Relaxed structures from a DFT study of Ga on Zn's site next to Li on Zn's site in ZnO (P63mc)

They can include metastable forms, forms that only their symmetry keeps from distorting, and reference structures, such as a clean host or a free molecule. Many lattices were held, and may come from another functional. Learned potentials proposed many of the starting structures, and made any amorphous part.

A supercell with the defect (1 Ga, 1 Li, 70 O and 68 Zn atoms), relaxed in r2SCAN:
140
Lattice="0 11.2078 -5.2115 8.0885 -8.4059 -5.2115 -8.0885 -8.4059 -5.2115" pbc="T T T"
O -0.002 -9.332 -13.665
O 0.001 -3.744 -13.666
Zn -0.019 -7.476 -13.027
Zn -1.624 -4.665 -13.022
Zn 1.614 -4.657 -13.033
Zn -0.002 -1.867 -13.026
Zn 3.234 -1.872 -13.036
Zn -3.257 -1.835 -13.043
O 0.008 -13.088 -11.056
O -1.618 -10.274 -11.055
O 1.614 -10.268 -11.057
O 0.007 -7.467 -11.066
O 3.225 -7.463 -11.078
O 1.616 -4.683 -11.072
O 0.005 -1.877 -11.052
O 3.234 -1.873 -11.06
O 1.622 0.932 -11.053
O 4.866 0.932 -11.056
O -3.232 -7.481 -11.047
O -1.615 -4.672 -11.048
O -3.235 -1.856 -11.048
O -1.622 0.929 -11.049
O -4.931 0.98 -10.992
Zn -4.853 -0.924 -10.456
Ga -6.453 1.856 -10.451
Zn -3.239 1.862 -10.456
Zn -0.019 -14.937 -10.427
Zn -1.619 -12.14 -10.424
Zn 1.613 -12.132 -10.425
Zn -0.01 -9.34 -10.417
Zn -1.623 -6.542 -10.415
Zn 1.616 -6.54 -10.408
Zn -3.234 -3.726 -10.429
Zn 0.002 -3.741 -10.415
Zn 3.232 -3.74 -10.43
Zn -1.61 -0.938 -10.42
Zn 1.618 -0.936 -10.422
Zn 4.845 -0.937 -10.424
Zn -0.002 1.863 -10.424
Zn 3.237 1.866 -10.42
Zn 6.455 1.88 -10.422
O -6.48 1.869 -8.558
O 3.234 -9.337 -8.452
O 4.851 -6.539 -8.453
O -6.473 -3.731 -8.451
O 3.233 -3.739 -8.459
O 6.469 -3.733 -8.451
O -4.857 -0.932 -8.46
O 4.854 -0.932 -8.455
O -3.236 1.867 -8.46
O 6.472 1.87 -8.451
O -4.857 4.66 -8.457
O -1.605 -12.15 -8.45
O 1.618 -12.145 -8.449
O -3.237 -9.346 -8.43
O 0 -9.343 -8.445
O -4.854 -6.529 -8.432
O -1.618 -6.534 -8.441
O 1.618 -6.537 -8.44
O -3.232 -3.73 -8.445
O 0.006 -3.734 -8.442
O -1.611 -0.934 -8.441
O 1.62 -0.933 -8.45
O 0.004 1.866 -8.444
O 3.239 1.869 -8.443
O -1.617 4.668 -8.449
O 1.615 4.673 -8.437
O 4.859 4.675 -8.441
Li -4.846 -10.276 -7.843
Zn -1.652 -10.272 -7.829
Zn 1.613 -10.276 -7.821
Zn 4.848 -10.278 -7.825
Zn -3.24 -7.511 -7.837
Zn -0.006 -7.478 -7.816
Zn 3.236 -7.47 -7.811
Zn -4.852 -4.661 -7.829
Zn -1.614 -4.67 -7.816
Zn 1.621 -4.666 -7.8
Zn 4.848 -4.666 -7.817
Zn -6.469 -1.867 -7.823
Zn -3.235 -1.862 -7.823
Zn 0.009 -1.865 -7.802
Zn 3.237 -1.871 -7.815
Zn 6.462 -1.867 -7.813
Zn -4.836 0.925 -7.834
Zn -1.614 0.936 -7.82
Zn 1.622 0.931 -7.807
Zn 4.848 0.929 -7.806
Zn -3.227 3.733 -7.828
Zn 0.004 3.737 -7.818
Zn 3.237 3.744 -7.821
Zn -1.624 6.535 -7.827
Zn 1.649 6.566 -7.836
O 3.24 -1.871 -5.857
O -6.475 -7.564 -5.804
O -3.236 -7.47 -5.841
O 0.006 -7.474 -5.836
O 3.24 -7.475 -5.835
O 6.47 -7.473 -5.847
O -4.865 -4.679 -5.842
O -1.617 -4.667 -5.836
O 1.625 -4.667 -5.83
O 4.852 -4.666 -5.844
O -3.238 -1.863 -5.841
O 0.01 -1.867 -5.828
O -1.619 0.933 -5.836
O 1.622 0.927 -5.83
O -3.236 3.738 -5.85
O -0.003 3.732 -5.836
O 3.24 3.734 -5.837
O 1.614 6.54 -5.841
O -1.615 6.551 -5.844
O 0.076 9.389 -5.804
Zn -4.835 -6.533 -5.221
Zn -1.613 -6.539 -5.221
Zn 1.622 -6.533 -5.203
Zn 4.848 -6.524 -5.207
Zn -3.239 -3.736 -5.221
Zn 0.008 -3.737 -5.204
Zn 3.241 -3.715 -5.157
Zn 4.838 -0.951 -5.158
Zn -4.856 -0.928 -5.217
Zn -1.609 -0.938 -5.208
Zn 1.645 -0.949 -5.162
Zn -3.238 1.87 -5.219
Zn 0.006 1.861 -5.207
Zn 3.241 1.864 -5.208
Zn -1.619 4.674 -5.219
Zn 1.62 4.67 -5.223
Zn 0.003 7.451 -5.215
O -3.242 -3.74 -3.241
O -0.009 -3.737 -3.22
O 3.239 -3.727 -3.217
O -1.616 -0.944 -3.221
O 1.626 -0.937 -3.211
O 0.009 1.867 -3.219
Zn 0.037 -1.862 -2.652
Zn -1.617 0.932 -2.62
Zn 1.634 0.902 -2.648
Zn -0.001 3.741 -2.615
